Relaxed point defects in Cu3AgI4 (I-42m)

Each is one defect in a periodic cell, named by the atoms that it adds and removes. Nearby atoms may have rearranged, and its site needn't be the most stable one. Unless it was free, the lattice is the bulk crystal's, which may come from another functional.

One interstitial H atom (Ag6Cu18HI24, charge +1), relaxed in HSE06:
49
Lattice="3.0856 -9.2569 -6.1287 3.0856 9.2569 -6.1287 9.2569 -3.0856 6.1287" pbc="T T T"
Cu 6.231 -3.123 -9.204
Cu 9.434 -0.141 -9.102
Cu 5.794 3.512 -8.772
I 4.536 -4.523 -7.764
I 7.819 -1.638 -7.739
I 4.547 1.572 -7.721
Ag 6.355 -5.98 -6.29
Ag 12.329 -0.033 -6.152
Cu 9.277 -3.086 -6.127
Cu 3.116 -3.049 -6.144
Ag 6.243 -0.008 -6.081
Cu 3.1 3.087 -6.122
Cu 9.274 3.058 -6.106
Ag 6.184 6.148 -6.114
I 4.751 -7.918 -4.662
I 14.019 -4.555 -4.516
I 7.86 -4.538 -4.486
I 4.572 -1.636 -4.526
I 10.724 -1.621 -4.523
I 7.842 1.626 -4.498
I 4.589 4.508 -4.517
H 3.837 -6.967 -3.604
Cu 9.341 -6.195 -3.057
Cu 12.334 -3.116 -3.139
Cu 6.24 -3.041 -3.086
Cu 3.127 -0.01 -3.079
Cu 9.313 0.006 -3.031
Cu 6.237 3.088 -3.037
I 10.922 -10.871 -1.619
I 7.653 -7.61 -1.623
I 4.784 -4.701 -1.614
I 10.917 -4.698 -1.616
I 1.5 -1.462 -1.614
I 7.662 -1.443 -1.607
I 4.75 1.437 -1.619
I 10.928 1.466 -1.596
I 7.663 4.728 -1.596
Cu 12.289 6.098 -0.073
Ag 9.29 -3.068 -0.002
Cu 6.205 0.006 -0.002
Ag 9.278 3.088 0.002
I 10.853 -7.578 1.562
I 7.653 -4.706 1.583
I 4.781 -1.501 1.584
I 10.928 -1.47 1.606
I 7.665 1.447 1.598
Cu 9.301 -0.018 3.028
Cu 9.235 -6.133 3.076
Cu 6.236 -3.119 3.087

One interstitial H atom (Ag6Cu18HI24, atomic moments summing to 0.8 μB), relaxed in HSE06:
49
Lattice="3.0856 -9.2569 -6.1287 3.0856 9.2569 -6.1287 9.2569 -3.0856 6.1287" pbc="T T T"
Cu 9.272 -0.045 -9.084
Cu 6.146 3.014 -9.14
I 7.763 -1.706 -7.795
I 4.575 -4.568 -7.569
I 4.453 1.757 -7.625
Ag 6.166 -0.006 -6.29
Cu 9.244 -3.047 -6.162
Cu 9.257 3.079 -6.113
Ag 6.22 -6.26 -6.008
I 7.777 1.586 -4.561
I 4.551 -7.843 -4.457
I 7.812 -4.51 -4.51
I 13.957 -4.439 -4.51
I 10.737 -1.65 -4.538
I 4.579 -1.617 -4.537
I 4.734 4.51 -4.507
Cu 2.513 5.62 -3.669
Cu 9.205 -0.079 -3.159
Cu 6.148 -3.093 -3.066
Cu 9.197 -6.109 -2.989
Cu 12.381 -2.98 -2.951
Cu 3.176 -0.085 -2.983
Cu 6.304 3.01 -2.959
Cu 9.332 6.202 -2.95
I 10.997 -10.813 -1.675
I 10.829 1.463 -1.707
I 7.645 -7.638 -1.56
I 4.729 -4.74 -1.618
I 10.915 -4.714 -1.617
I 1.446 -1.485 -1.6
I 7.609 -1.459 -1.611
I 4.729 1.444 -1.577
I 7.669 4.716 -1.572
Ag 9.176 -3.163 -0.053
Cu 12.352 -12.283 -0.035
Ag 9.321 -9.334 -0.026
Cu 12.309 -6.132 0.046
Ag 3.167 -3.031 -0.033
Cu 6.16 -0.057 0.03
Ag 9.304 3.08 0.046
Cu 11.8 0.531 0.494
H 10.85 1.489 1.518
I 10.91 -7.668 1.611
I 7.608 -4.733 1.635
I 10.897 -1.655 1.604
I 7.543 1.509 1.604
I 4.739 -1.472 1.668
Cu 9.786 0.562 2.476
Cu 9.302 -6.195 3.012

One interstitial H atom (Ag6Cu18HI24, charge -1), loosely relaxed in HSE06:
49
Lattice="3.0856 -9.2569 -6.1287 3.0856 9.2569 -6.1287 9.2569 -3.0856 6.1287" pbc="T T T"
Cu 6.194 2.983 -9.183
Cu 9.294 -0.051 -9.092
I 7.813 -1.705 -7.768
I 4.557 -4.571 -7.577
I 4.533 1.743 -7.635
Ag 6.185 -0.033 -6.284
Cu 9.271 -3.077 -6.161
Ag 6.248 -6.194 -6.063
Cu 3.075 -3.043 -6.087
Ag 12.412 -0.085 -6.129
Cu 9.235 3.069 -6.097
I 4.623 -7.843 -4.494
I 7.816 -4.495 -4.482
I 14.001 -4.35 -4.465
I 10.731 -1.677 -4.52
I 4.576 -1.609 -4.514
I 7.774 1.57 -4.545
I 4.748 4.48 -4.462
Cu 2.427 5.58 -3.752
Cu 6.156 -3.076 -3.051
Cu 9.229 -0.069 -3.144
Cu 9.186 -6.112 -2.964
Cu 3.134 -0.066 -2.996
Cu 6.285 2.998 -2.962
Cu 12.4 -2.962 -2.934
Cu 9.3 6.153 -2.924
I 10.91 1.413 -1.805
I 10.955 -10.852 -1.664
I 4.736 -4.739 -1.625
I 10.913 -4.699 -1.601
I 1.453 -1.499 -1.591
I 7.623 -1.461 -1.599
I 4.72 1.419 -1.577
I 7.636 -7.648 -1.529
I 7.709 4.626 -1.513
Cu 12.353 -12.273 -0.037
Ag 3.12 -3.099 -0.03
Ag 9.204 -3.142 -0.035
Cu 6.131 -0.082 0.04
Ag 9.39 2.999 0.105
Cu 11.721 0.618 0.591
H 10.626 1.716 1.297
I 10.944 -7.659 1.608
I 7.603 -4.725 1.625
I 10.877 -1.641 1.632
I 7.432 1.479 1.648
I 4.724 -1.535 1.669
Cu 9.825 0.712 2.357
Cu 9.311 -6.18 2.99
